Relaxed structures from a DFT study of atomic P adsorbed on Al/Ni-terminated NiAl(110)

They can include metastable forms and reference structures, such as a clean host or a free molecule. Learned potentials proposed many of the starting structures, and made any amorphous part.

A slab (Al32Ni32P), relaxed in rev-vdW-DF2 with the first 32 atoms held:
65
Lattice="9.9787 0 0 -3.3262 9.408 0 0 0 20" pbc="T T F"
Ni 0 0 6
Al 2.495 0 6
Ni 4.989 0 6
Al 7.484 0 6
Al -0.832 2.352 6
Ni 1.663 2.352 6
Al 4.158 2.352 6
Ni 6.652 2.352 6
Ni -1.663 4.704 6
Al 0.832 4.704 6
Ni 3.326 4.704 6
Al 5.821 4.704 6
Al -2.495 7.056 6
Ni 0 7.056 6
Al 2.495 7.056 6
Ni 4.989 7.056 6
Al 0.832 1.176 8.037
Ni 3.326 1.176 8.037
Al 5.821 1.176 8.037
Ni 8.316 1.176 8.037
Ni 0 3.528 8.037
Al 2.495 3.528 8.037
Ni 4.989 3.528 8.037
Al 7.484 3.528 8.037
Al -0.832 5.88 8.037
Ni 1.663 5.88 8.037
Al 4.158 5.88 8.037
Ni 6.653 5.88 8.037
Ni -1.663 8.232 8.037
Al 0.832 8.232 8.037
Ni 3.326 8.232 8.037
Al 5.821 8.232 8.037
Ni 4.983 0.013 10.023
Al 7.484 0 10.034
Al 9.14 2.342 10.039
Al 4.15 2.357 10.039
Ni 6.637 2.352 10.023
Al -2.487 7.05 10.039
Al 2.501 7.065 10.04
Ni 5.004 7.054 10.023
Ni -3.321 9.393 10.023
Al 2.494 0 10.051
Ni 1.666 2.365 10.051
Ni -1.651 4.712 10.051
Ni 3.314 4.696 10.051
Al 5.821 4.704 10.051
Ni -0.003 7.042 10.051
Al 0.832 4.704 10.17
Ni 8.284 1.132 11.965
Ni 3.323 1.197 11.966
Ni 4.966 3.522 11.966
Ni 6.674 5.884 11.966
Ni -1.661 8.209 11.966
Ni 3.357 8.274 11.965
Ni -0.161 3.3 12.109
Ni 1.824 6.107 12.113
Al 0.837 1.11 12.162
Al 5.813 1.183 12.172
Al 2.501 3.524 12.184
Al 7.421 3.511 12.161
Al -0.837 5.884 12.184
Al 4.221 5.896 12.161
Al 5.83 8.226 12.172
Al 0.826 8.298 12.162
P 0.831 4.703 13.53

A slab (Al32Ni32P), relaxed in rev-vdW-DF2 with the first 32 atoms held:
65
Lattice="9.9787 0 0 -3.3262 9.408 0 0 0 20" pbc="T T F"
Ni 0 0 6
Al 2.495 0 6
Ni 4.989 0 6
Al 7.484 0 6
Al -0.832 2.352 6
Ni 1.663 2.352 6
Al 4.158 2.352 6
Ni 6.652 2.352 6
Ni -1.663 4.704 6
Al 0.832 4.704 6
Ni 3.326 4.704 6
Al 5.821 4.704 6
Al -2.495 7.056 6
Ni 0 7.056 6
Al 2.495 7.056 6
Ni 4.989 7.056 6
Al 0.832 1.176 8.037
Ni 3.326 1.176 8.037
Al 5.821 1.176 8.037
Ni 8.316 1.176 8.037
Ni 0 3.528 8.037
Al 2.495 3.528 8.037
Ni 4.989 3.528 8.037
Al 7.484 3.528 8.037
Al -0.832 5.88 8.037
Ni 1.663 5.88 8.037
Al 4.158 5.88 8.037
Ni 6.653 5.88 8.037
Ni -1.663 8.232 8.037
Al 0.832 8.232 8.037
Ni 3.326 8.232 8.037
Al 5.821 8.232 8.037
Ni 0.023 0.033 10.017
Al 2.527 0.008 10.03
Al 4.161 2.319 10.03
Al -0.834 2.385 10.03
Ni 1.663 2.352 10.017
Ni 6.653 2.352 10.043
Al 0.8 4.696 10.03
Ni 3.303 4.671 10.017
Ni 0 7.056 10.043
Al 5.806 4.71 10.093
Ni 8.27 4.737 10.058
Al 2.505 7.044 10.092
Ni 4.989 7.056 10.058
Al 7.474 7.069 10.092
Ni 1.709 9.375 10.057
Al 4.173 9.402 10.093
Ni 3.362 1.151 11.977
Ni 8.356 1.297 11.956
Ni 4.95 3.407 11.956
Ni -0.035 3.553 11.977
Ni 1.563 5.803 11.956
Ni -1.563 8.309 11.956
Al 4.015 5.676 12.121
Ni 6.547 5.956 12.101
Ni 3.433 8.156 12.101
Al 5.964 8.435 12.121
Al 5.862 1.129 12.166
Al 0.873 1.234 12.177
Al 2.454 3.47 12.177
Al 7.444 3.575 12.166
Al -0.889 5.903 12.166
Al 0.89 8.209 12.166
P 4.99 7.056 13.685
